Relaxed structures from a DFT study of an O vacancy near the interface of Al2O3 on cation-terminated In0.5Ga0.5As(001)

They can include metastable forms and reference structures, such as a clean host or a free molecule. Learned potentials proposed many of the starting structures, and made any amorphous part.

A reaction's end (Al58As48Ga28H3In28O97, charge +1), relaxed in r2SCAN:
262
Lattice="11.849 0 0 0 11.7451 0 0.4268 0.5867 31.418" pbc="T T T"
In 0.468 0.108 0.099
Ga 9.115 3.137 0.126
In 6.558 5.642 0.052
O 7.906 10.605 0.138
Ga 2.69 3.314 0.257
In 11.438 6.625 0.294
In 6.157 0.074 0.465
Ga 2.926 9.193 0.888
Ga 9.001 9.288 0.873
As 4.396 4.763 1.506
As 7.66 1.828 1.665
As 10.274 4.725 1.667
As 1.691 1.687 1.833
As 1.561 7.487 1.836
As 7.552 7.49 1.756
As 10.562 10.796 1.906
As 4.441 10.659 2.015
In 0.066 3.24 3.133
In 5.933 3.293 3.077
Ga 9.034 0.391 3.236
Ga 3.119 6.102 3.189
Ga 8.899 6.095 3.25
In 6.014 8.987 3.292
In 0.101 9.133 3.332
Ga 3.02 0.376 3.402
As 1.705 4.663 4.629
As 7.648 10.569 4.619
As 4.471 1.831 4.712
As 10.319 1.869 4.713
As 7.527 4.656 4.685
As 4.343 7.617 4.724
As 10.303 7.6 4.668
As 1.699 10.578 4.791
In 6.045 0.276 6.119
In 0.104 6.159 6.101
Ga 8.968 9.105 6.124
In 11.9 0.342 6.161
Ga 3.051 3.249 6.153
Ga 8.929 3.261 6.175
In 5.985 6.165 6.165
Ga 3.036 9.109 6.22
As 1.679 1.793 7.615
As 7.592 1.765 7.621
As 4.388 4.708 7.632
As 10.326 4.731 7.591
As 1.646 7.636 7.623
As 7.587 7.666 7.599
As 4.424 10.595 7.615
As 10.31 10.581 7.597
Ga 8.967 6.2 9.047
Ga 3.04 0.312 9.065
Ga 8.96 0.303 9.068
In 5.996 3.239 9.088
In 11.917 3.267 9.07
Ga 3.015 6.174 9.065
In 5.992 9.12 9.088
In 11.892 9.116 9.077
As 4.392 1.775 10.545
As 10.32 1.787 10.518
As 1.647 4.749 10.545
As 7.606 4.743 10.518
As 4.378 7.628 10.517
As 1.644 10.6 10.516
As 7.591 10.593 10.538
As 10.314 7.635 10.555
Ga 2.979 9.082 11.936
In 6.031 0.345 12.009
In 11.921 0.345 11.999
Ga 3.015 3.266 11.966
Ga 8.98 3.282 11.969
In 5.986 6.184 11.994
Ga 8.927 9.101 11.983
In 11.918 6.199 12.06
As 4.361 10.556 13.331
As 4.392 4.698 13.444
As 10.278 10.602 13.402
As 1.633 1.869 13.454
As 7.613 1.874 13.457
As 10.353 4.676 13.512
As 1.664 7.685 13.525
As 7.557 7.652 13.482
Ga 3.061 0.34 14.719
Ga 8.974 0.36 14.847
Ga 2.994 6.091 14.923
Ga 8.942 6.145 14.901
In 5.909 9.16 14.872
In 11.827 9.165 14.917
In 5.956 3.26 14.962
In 11.984 3.317 15.101
As 1.63 10.772 16.215
As 7.397 10.833 16.242
As 4.465 1.565 16.308
As 4.432 7.569 16.361
As 10.255 7.654 16.356
As 10.37 1.653 16.458
As 7.664 4.592 16.46
As 1.697 4.834 16.582
Ga 2.802 9.021 17.395
Ga 8.68 9.171 17.378
Ga 3.035 3.011 17.599
In 6.406 6.47 17.706
In 0.405 0.565 17.984
Ga 8.865 2.855 17.961
O 1.357 8.069 18.109
In 6.061 0.424 18.18
In 11.742 6.39 18.192
O 7.364 8.181 18.322
O 1.64 2.179 18.664
O 7.857 1.486 18.876
O 4.343 3.292 18.972
H 9.594 3.717 19.03
O 8.785 10.1 19.108
O 2.826 9.899 19.158
O 4.33 0.643 19.566
O 3.437 5.962 19.564
Al 1.342 8.932 19.609
Al 4.694 4.823 19.726
O 6.159 5.832 19.738
Al 7.223 9.272 19.71
O 5.735 10.205 19.69
H 0.334 5.11 19.826
O 11.732 11.573 19.927
O 11.474 9.052 20.073
Al 10.168 10.626 20.095
Al 4.068 10.733 20.134
Al 1.294 2.878 20.215
O 1.011 4.631 20.421
Al 4.48 2.155 20.525
Al 8.062 1.428 20.682
O 11.533 2.463 20.82
O 6.328 2.136 20.881
O 9.657 0.509 21.043
Al 3.177 6.792 21.009
O 2.094 8.155 21.029
O 2.757 2.905 21.229
O 7.267 8.198 21.17
O 4.954 4.038 21.338
Al 6.276 6.688 21.317
O 8.605 3.071 21.457
O 9.539 9.735 21.546
Al 11.468 0.778 21.58
Al 10.949 8.635 21.688
O 3.189 10.57 21.79
Al 10.308 3.264 21.925
Al 6.825 3.653 21.884
O 7.434 11.872 21.872
O 4.652 6.975 21.962
O 4.385 1.103 22.159
Al 0.841 4.931 22.153
O 10.934 4.932 22.286
O 7.008 5.422 22.344
O 2.474 5.69 22.288
O 1.29 0.929 22.352
Al 3.498 4.053 22.389
O 9.917 7.454 22.48
Al 8.417 8.578 22.537
Al 2.207 9.215 22.501
Al 6.074 1.025 22.58
O 0.403 9.086 22.751
Al 9.044 11.414 22.765
Al 2.912 12.091 22.836
O 10.942 11.423 23.009
O 11.032 2.32 23.246
O 6.601 2.652 23.324
Al 10.264 6.079 23.541
O 1.349 3.885 23.551
O 2.945 8.113 23.683
O 8.548 9.95 23.729
Al 1.027 2.061 23.771
O 4.295 4.663 23.775
Al 3.775 6.488 23.789
O 8.899 1.109 23.913
O 7.61 7.659 23.861
Al 7.275 5.954 24.049
Al 11.936 10.374 23.979
O 1.935 10.433 24.13
O 2.807 1.462 24.296
O 8.968 5.176 24.26
O 6.244 12.156 24.336
O 11.809 6.374 24.408
Al 7.399 1.727 24.573
O 5.265 6.747 24.753
Al 10.326 1.656 24.906
Al 1.158 5.133 24.908
Al 8.181 8.928 25.139
Al 2.496 9.022 25.14
O 12.114 1.354 25.2
Al 5.097 4.695 25.343
O 6.85 4.782 25.299
O 2.676 5.863 25.29
O 11.061 9.614 25.292
O 6.362 9.514 25.399
O 9.547 7.557 25.523
Al 8.572 4.121 25.727
Al 11.452 7.834 25.736
O 10.289 3.345 25.776
Al 6.078 11.209 25.829
Al 3.709 1.515 25.868
Al 5.423 8.115 25.902
O 7.885 2.487 26.032
O 4.666 3.052 26.019
O 1.301 8.326 26.202
O 3.782 8.732 26.275
O 9.76 12.232 26.278
O 1.063 4.243 26.396
O 4.558 11.812 26.447
O 8.608 9.672 26.722
Al 0.761 1.043 26.85
Al 10.285 10.517 26.758
O 4.564 5.368 26.983
Al 9.432 6.641 27.048
O 11.205 6.566 27.036
O 2.411 1.514 27.105
Al 2.678 5.074 27.104
O 6.598 7.446 27.09
O 12.128 11.173 27.104
Al 11.398 3.644 27.152
O 6.943 12.036 27.185
O 8.799 5.021 27.266
Al 8.465 1.257 27.374
Al 2.643 8.082 27.647
Al 4.908 3.641 27.8
O 11.549 2.038 27.875
O 1.939 6.44 27.997
Al 7.637 8.809 28.06
Al 5.638 6.332 28.185
O 10.839 9.439 28.224
O 3.153 3.787 28.266
O 8.9 7.452 28.45
O 6.061 9.703 28.438
Al 5.446 12.068 28.369
O 4.945 2.054 28.487
O 8.801 2.647 28.526
O 6.317 4.606 28.504
Al 12.128 6.193 28.478
O 4.189 7.541 28.474
Al 8.06 4.216 28.748
O 11.742 4.486 28.721
O 1.975 9.496 28.715
Al 12.23 10.398 28.657
Al 3.104 1.923 28.768
O 9.251 12.018 28.806
O 3.724 11.862 29.101
Al 10.582 1.368 29.256
Al 10.005 8.461 29.478
Al 5.22 8.571 29.469
O 8.441 9.475 29.536
O 11.442 7.181 29.689
O 6.252 7.138 29.757
Al 3.042 10.458 29.782
Al 8.097 11.138 29.808
O 11.751 11.743 29.753
O 6.542 12.002 29.835
O 1.722 2.098 29.901
Al 0.652 3.512 30.048
O 8.368 4.756 30.445
O 10.9 2.654 30.575
O 4.206 9.39 30.613
H 4.141 3.217 30.709
O 1.519 4.64 31.056
O 10.477 8.826 31.186
O 2.155 10.788 31.254

A reaction's end (Al58As48Ga28H3In28O97, charge +1), relaxed in r2SCAN:
262
Lattice="11.849 0 0 0 11.7451 0 0.4268 0.5867 31.418" pbc="T T T"
In 6.537 5.637 0.023
In 0.476 0.101 0.068
Ga 9.109 3.137 0.116
O 7.904 10.6 0.145
Ga 2.684 3.306 0.251
In 11.438 6.616 0.282
In 6.151 0.059 0.472
Ga 2.928 9.16 0.862
Ga 8.996 9.279 0.87
As 4.405 4.741 1.515
As 7.668 1.81 1.667
As 10.279 4.714 1.667
As 1.703 1.66 1.829
As 1.567 7.462 1.835
As 7.555 7.468 1.75
As 10.575 10.78 1.896
As 4.44 10.623 2.01
In 0.075 3.216 3.119
In 5.945 3.271 3.079
Ga 9.045 0.368 3.229
Ga 3.13 6.078 3.189
Ga 8.905 6.075 3.247
In 6.022 8.961 3.286
In 0.111 9.114 3.322
Ga 3.029 0.346 3.398
As 1.718 4.63 4.63
As 7.662 10.539 4.622
As 4.487 1.798 4.716
As 10.336 1.841 4.715
As 7.545 4.629 4.694
As 4.359 7.588 4.732
As 10.321 7.574 4.675
As 1.712 10.547 4.798
In 6.065 0.246 6.124
In 0.127 6.126 6.102
Ga 8.984 9.077 6.128
In 11.913 0.311 6.161
Ga 3.066 3.216 6.153
Ga 8.948 3.23 6.179
In 6.003 6.137 6.169
Ga 3.056 9.078 6.224
As 7.618 1.728 7.637
As 1.697 1.756 7.626
As 4.409 4.672 7.639
As 10.358 4.689 7.602
As 1.678 7.596 7.636
As 7.612 7.631 7.614
As 10.328 10.55 7.612
As 4.45 10.558 7.629
Ga 9.008 6.166 9.048
Ga 3.064 0.275 9.069
Ga 8.983 0.267 9.092
In 6.017 3.205 9.091
In 11.933 3.213 9.09
Ga 3.052 6.138 9.082
In 6.018 9.083 9.105
In 11.916 9.075 9.075
As 7.654 4.697 10.515
As 1.671 10.555 10.522
As 4.417 1.737 10.557
As 10.353 1.732 10.571
As 1.671 4.706 10.556
As 4.424 7.578 10.556
As 10.354 7.592 10.572
As 7.623 10.546 10.568
Ga 3.005 9.044 11.942
In 6.057 0.31 12.022
In 11.952 0.259 12.039
Ga 3.041 3.23 11.967
Ga 9.001 3.248 11.999
In 6.093 6.159 12.011
Ga 8.98 9.06 12.007
In 11.955 6.149 12.079
As 4.382 10.512 13.34
As 4.484 4.644 13.414
As 1.657 1.828 13.471
As 7.648 1.823 13.485
As 7.669 7.601 13.542
As 10.337 10.504 13.479
As 10.349 4.679 13.557
As 1.668 7.67 13.551
Ga 3.052 12.008 14.732
Ga 3.149 6.143 14.806
In 6.018 9.162 14.836
Ga 8.999 0.289 14.868
In 5.978 3.189 15
In 11.854 3.162 15.071
Ga 9.047 6.151 15.082
In 11.759 8.98 15.076
As 1.563 10.73 16.224
As 4.545 1.396 16.311
As 1.966 4.521 16.26
As 4.548 7.558 16.323
As 7.456 10.787 16.285
As 10.346 1.568 16.545
As 7.669 4.54 16.503
As 10.411 7.451 16.742
Ga 2.981 9.114 17.288
Ga 8.746 9.114 17.414
Ga 3.124 2.77 17.628
In 6.457 6.43 17.76
Ga 8.864 2.854 18.022
In 0.388 0.499 18.098
O 1.683 7.963 18.123
In 6.122 0.391 18.269
In 1.524 5.904 18.304
O 7.371 8.174 18.343
O 1.597 2.172 18.622
O 7.854 1.504 18.946
O 4.322 3.349 18.947
H 11.307 8.368 18.98
O 2.928 10.046 19.044
H 9.619 3.72 19.059
O 8.736 10.168 19.113
O 3.336 6.007 19.54
Al 1.576 8.991 19.528
O 4.363 0.738 19.6
O 11.619 8.987 19.669
Al 7.228 9.28 19.718
O 5.77 10.279 19.674
Al 4.617 4.833 19.796
O 6.046 5.883 19.775
O 0.717 4.739 19.861
O 11.673 11.513 20.036
Al 1.153 3.03 20.117
Al 10.052 10.694 20.193
Al 4.109 10.828 20.151
Al 4.392 2.266 20.601
Al 7.999 1.503 20.762
O 11.475 2.437 20.773
O 6.286 2.249 20.918
O 2.325 8.317 20.942
O 9.566 0.479 21.125
O 2.611 2.947 21.109
Al 3.136 6.803 21.084
O 7.251 8.218 21.169
Al 0.381 5.77 21.289
O 9.74 9.409 21.344
O 4.757 4.056 21.383
Al 6.249 6.73 21.363
O 8.593 3.093 21.519
Al 11.111 8.18 21.478
Al 11.454 0.81 21.669
O 3.245 10.624 21.784
Al 10.334 3.274 21.925
Al 6.751 3.707 21.945
O 2.155 5.677 22.038
O 4.609 6.939 21.986
O 7.353 11.968 21.953
O 4.324 1.205 22.182
O 10.957 4.897 22.236
O 1.278 0.895 22.399
O 6.962 5.455 22.366
Al 3.071 4.093 22.465
Al 8.54 8.552 22.483
O 0.406 9.159 22.46
Al 2.217 9.273 22.473
O 9.91 7.382 22.589
Al 5.994 1.112 22.657
Al 2.905 12.092 22.841
Al 8.964 11.564 22.879
O 10.848 11.45 23.056
O 11.049 2.292 23.224
O 6.521 2.721 23.392
Al 10.294 5.979 23.542
O 1.634 3.736 23.633
O 2.909 8.098 23.626
O 8.577 9.977 23.622
O 4.189 4.743 23.72
Al 1.08 2.049 23.805
O 7.621 7.71 23.819
Al 11.845 10.258 23.823
Al 3.825 6.547 23.86
O 8.838 1.232 23.982
Al 7.249 6.02 24.079
O 1.845 10.346 24.066
O 8.938 5.177 24.273
O 6.189 0.475 24.404
O 2.826 1.276 24.371
O 11.778 6.339 24.46
Al 7.322 1.812 24.657
Al 1.212 5.099 24.749
O 5.333 6.832 24.718
Al 10.34 1.696 24.918
Al 8.203 8.946 25.082
Al 2.432 8.98 25.101
O 12.115 1.445 25.238
O 11.051 9.552 25.218
Al 5.063 4.58 25.258
O 6.807 4.778 25.267
O 2.655 5.95 25.263
O 6.385 9.55 25.381
O 9.494 7.566 25.563
Al 8.55 4.149 25.737
Al 11.423 7.765 25.714
O 10.266 3.369 25.783
Al 3.712 1.429 25.908
Al 5.431 8.167 25.898
Al 6.102 11.218 25.876
O 4.666 2.976 25.982
O 7.844 2.537 26.118
O 1.268 8.311 26.207
O 3.757 8.748 26.211
O 9.767 0.5 26.269
O 1.07 4.294 26.327
O 4.588 11.77 26.555
O 8.614 9.709 26.679
Al 10.309 10.507 26.7
Al 0.757 1.045 26.856
O 4.559 5.331 26.897
Al 2.648 5.094 27.046
O 2.414 1.475 27.14
Al 11.442 3.67 27.107
O 11.162 6.558 27.06
Al 9.397 6.65 27.068
O 6.603 7.464 27.073
O 12.115 11.167 27.057
O 6.968 12.052 27.213
O 8.75 5.039 27.278
Al 8.484 1.269 27.389
Al 2.623 8.087 27.601
Al 4.889 3.641 27.76
O 11.563 2.067 27.871
O 1.939 6.448 27.989
Al 7.649 8.84 28.03
Al 5.631 6.319 28.122
O 3.136 3.795 28.223
O 10.835 9.446 28.205
O 4.193 7.543 28.393
O 6.059 9.704 28.416
Al 5.436 12.077 28.378
O 4.939 2.068 28.485
O 6.296 4.599 28.48
Al 12.128 6.203 28.464
O 8.879 7.469 28.47
O 8.845 2.656 28.562
Al 12.226 10.409 28.621
Al 8.042 4.208 28.743
O 11.773 4.491 28.702
O 1.975 9.514 28.683
Al 3.104 1.936 28.779
O 9.26 12.038 28.821
Al 10.57 1.419 29.239
O 3.728 11.885 29.16
Al 5.21 8.555 29.423
Al 10.004 8.476 29.467
O 8.444 9.502 29.518
O 6.209 7.108 29.736
O 11.447 7.187 29.686
O 11.767 11.769 29.716
Al 3.034 10.456 29.769
Al 8.104 11.158 29.808
O 6.54 12.007 29.845
O 1.734 2.122 29.924
Al 0.658 3.532 30.041
O 8.343 4.747 30.449
O 10.911 2.675 30.583
O 4.192 9.361 30.581
H 4.145 3.24 30.695
O 1.515 4.649 31.076
O 10.47 8.821 31.182
O 2.143 10.758 31.251

A reaction's end (Al58As48Ga28H3In28O97, charge +1), relaxed in r2SCAN:
262
Lattice="11.849 0 0 0 11.7451 0 0.4268 0.5867 31.418" pbc="T T T"
In 6.553 5.643 0.047
In 0.465 0.121 0.083
Ga 9.114 3.144 0.116
O 7.905 10.611 0.133
Ga 2.68 3.326 0.251
In 11.443 6.618 0.286
In 6.156 0.075 0.463
Ga 2.919 9.198 0.881
Ga 8.997 9.289 0.865
As 4.394 4.761 1.515
As 7.662 1.828 1.665
As 10.271 4.725 1.669
As 1.689 1.69 1.829
As 1.559 7.488 1.835
As 7.55 7.49 1.758
As 10.562 10.795 1.902
As 4.44 10.657 2.016
In 0.061 3.235 3.135
In 5.931 3.286 3.082
Ga 9.031 0.384 3.236
Ga 3.115 6.101 3.195
Ga 8.896 6.092 3.253
In 6.009 8.982 3.295
In 0.095 9.128 3.332
Ga 3.016 0.372 3.4
As 1.698 4.657 4.639
As 7.645 10.561 4.629
As 4.468 1.822 4.72
As 10.317 1.86 4.721
As 7.527 4.649 4.693
As 4.342 7.611 4.735
As 10.303 7.591 4.679
As 1.696 10.57 4.795
In 6.04 0.265 6.132
In 0.098 6.146 6.119
Ga 8.964 9.094 6.135
In 11.896 0.329 6.167
Ga 3.046 3.239 6.161
Ga 8.925 3.25 6.186
In 5.982 6.154 6.173
Ga 3.032 9.101 6.231
As 1.675 1.778 7.628
As 7.589 1.752 7.639
As 4.386 4.694 7.643
As 10.32 4.713 7.615
As 1.648 7.622 7.642
As 7.585 7.65 7.615
As 4.42 10.581 7.636
As 10.309 10.567 7.611
Ga 3.034 0.299 9.085
Ga 8.957 0.284 9.086
In 5.988 3.224 9.104
In 11.909 3.238 9.09
Ga 3.018 6.155 9.085
Ga 8.959 6.183 9.071
In 5.987 9.098 9.107
In 11.888 9.1 9.093
As 7.591 4.724 10.549
As 4.383 7.601 10.55
As 1.641 10.582 10.541
As 4.385 1.763 10.572
As 10.321 1.754 10.553
As 1.646 4.722 10.561
As 10.314 7.614 10.575
As 7.589 10.57 10.557
In 6.025 0.323 12.023
In 11.914 0.302 12.044
Ga 3.002 3.246 11.997
Ga 8.971 3.257 11.988
In 5.984 6.162 12.049
Ga 2.98 9.062 11.957
Ga 8.923 9.075 12.004
In 11.922 6.17 12.073
As 4.361 10.531 13.353
As 10.279 10.544 13.448
As 1.628 1.841 13.497
As 7.609 1.843 13.476
As 4.36 4.682 13.501
As 10.335 4.67 13.525
As 7.58 7.624 13.524
As 1.64 7.68 13.548
Ga 3.037 0.276 14.755
Ga 8.964 0.317 14.863
In 5.938 9.155 14.887
In 5.954 3.229 14.982
Ga 3.003 6.153 14.951
Ga 8.995 6.156 14.978
In 11.751 9.05 15.003
In 11.901 3.255 15.096
As 1.595 10.688 16.236
As 4.493 1.49 16.308
As 7.454 10.764 16.287
As 4.47 7.562 16.389
As 10.357 1.601 16.484
As 7.667 4.559 16.468
As 1.735 4.716 16.554
As 10.371 7.464 16.557
Ga 2.837 8.99 17.432
Ga 8.762 9.078 17.415
Ga 3.091 2.916 17.622
In 6.436 6.435 17.734
In 0.425 0.536 17.992
Ga 8.869 2.849 17.968
In 6.096 0.384 18.21
O 1.459 7.965 18.218
O 7.373 8.16 18.337
In 0.443 6.079 18.394
O 1.657 2.148 18.637
O 7.868 1.487 18.887
O 4.359 3.304 18.969
H 9.637 3.709 19.011
O 8.803 10.087 19.113
O 2.829 9.929 19.156
O 3.463 6.015 19.527
O 4.349 0.658 19.565
H 11.09 6.455 19.586
Al 1.353 8.969 19.636
Al 4.682 4.832 19.744
Al 7.237 9.274 19.708
O 5.747 10.216 19.678
O 6.165 5.818 19.756
O 11.736 11.603 19.929
Al 1.294 2.957 20.144
O 11.491 9.108 20.072
Al 10.177 10.648 20.104
Al 4.076 10.754 20.142
O 1.023 4.678 20.221
Al 4.474 2.17 20.542
Al 8.068 1.45 20.695
O 11.561 2.489 20.814
O 6.331 2.158 20.882
O 9.665 0.53 21.044
Al 3.193 6.818 20.994
O 2.107 8.179 21.034
O 2.755 2.878 21.195
O 7.273 8.21 21.17
Al 6.286 6.7 21.323
O 4.918 4.042 21.35
O 8.611 3.092 21.452
O 9.547 9.75 21.549
Al 11.482 0.808 21.581
Al 10.955 8.645 21.674
O 3.194 10.581 21.786
Al 10.323 3.284 21.902
Al 6.813 3.667 21.886
Al 0.852 4.93 21.927
O 7.439 11.885 21.87
O 4.661 6.995 21.955
O 4.396 1.098 22.159
O 10.963 4.944 22.248
O 2.464 5.71 22.226
O 7.01 5.432 22.344
O 1.291 0.919 22.363
Al 3.427 4.043 22.404
O 9.922 7.464 22.467
Al 8.427 8.594 22.538
Al 2.21 9.233 22.508
Al 6.081 1.035 22.585
O 0.405 9.101 22.743
Al 9.051 11.429 22.768
Al 2.916 12.103 22.835
O 10.941 11.443 23.013
O 11.038 2.339 23.23
O 6.602 2.665 23.326
O 1.396 3.899 23.432
Al 10.292 6.074 23.499
Al 1.035 2.087 23.744
O 2.957 8.128 23.676
O 8.55 9.966 23.731
O 4.283 4.678 23.757
Al 3.789 6.504 23.77
O 8.9 1.13 23.907
O 7.613 7.676 23.854
Al 7.301 5.969 24.041
Al 11.936 10.386 23.973
O 1.938 10.439 24.127
O 8.989 5.195 24.244
O 2.819 1.485 24.285
O 6.252 12.167 24.339
O 11.796 6.402 24.409
Al 7.402 1.744 24.576
O 5.272 6.757 24.742
Al 1.17 5.149 24.809
Al 10.335 1.669 24.888
Al 8.186 8.941 25.142
Al 2.497 9.025 25.136
O 12.125 1.383 25.183
O 2.672 5.888 25.248
Al 5.107 4.71 25.317
O 6.863 4.795 25.281
O 11.059 9.622 25.285
O 6.364 9.525 25.398
O 9.527 7.584 25.54
Al 8.582 4.136 25.715
Al 11.447 7.835 25.722
O 10.289 3.355 25.758
Al 6.083 11.22 25.83
Al 3.716 1.529 25.856
Al 5.426 8.122 25.893
O 7.886 2.505 26.035
O 4.676 3.065 26.001
O 1.298 8.34 26.197
O 9.766 0.501 26.267
O 1.067 4.256 26.312
O 3.784 8.738 26.27
O 4.564 11.828 26.445
O 8.604 9.697 26.726
Al 0.764 1.055 26.831
Al 10.286 10.528 26.75
Al 2.668 5.089 27.05
O 4.561 5.383 26.958
O 11.196 6.579 27.032
Al 9.426 6.654 27.049
O 2.414 1.52 27.091
Al 11.425 3.661 27.108
O 6.596 7.458 27.089
O 12.128 11.187 27.09
O 6.944 12.052 27.186
O 8.797 5.031 27.259
Al 8.469 1.269 27.364
Al 2.643 8.093 27.637
Al 4.898 3.661 27.778
O 11.557 2.059 27.854
O 1.942 6.448 27.967
Al 7.64 8.823 28.06
O 3.138 3.802 28.227
Al 5.631 6.342 28.175
O 10.842 9.453 28.223
O 6.067 9.711 28.446
Al 5.445 12.094 28.363
O 4.939 2.077 28.479
O 8.812 2.655 28.526
O 6.312 4.617 28.49
Al 12.134 6.209 28.458
O 8.898 7.461 28.457
O 4.185 7.551 28.473
Al 12.233 10.417 28.645
Al 8.057 4.223 28.736
O 11.773 4.496 28.682
O 1.977 9.513 28.707
Al 3.1 1.94 28.75
O 9.254 12.029 28.796
O 3.727 11.879 29.098
Al 10.575 1.398 29.232
Al 10.01 8.471 29.474
Al 5.219 8.577 29.467
O 8.448 9.488 29.537
O 11.451 7.186 29.682
O 11.751 11.769 29.737
O 6.243 7.139 29.759
Al 3.044 10.472 29.774
Al 8.098 11.152 29.799
O 6.544 12.022 29.831
O 1.729 2.117 29.895
Al 0.657 3.529 30.025
O 8.361 4.758 30.439
O 10.904 2.678 30.559
O 4.204 9.4 30.61
H 4.136 3.249 30.695
O 1.51 4.655 31.052
O 10.477 8.821 31.187
O 2.153 10.799 31.248
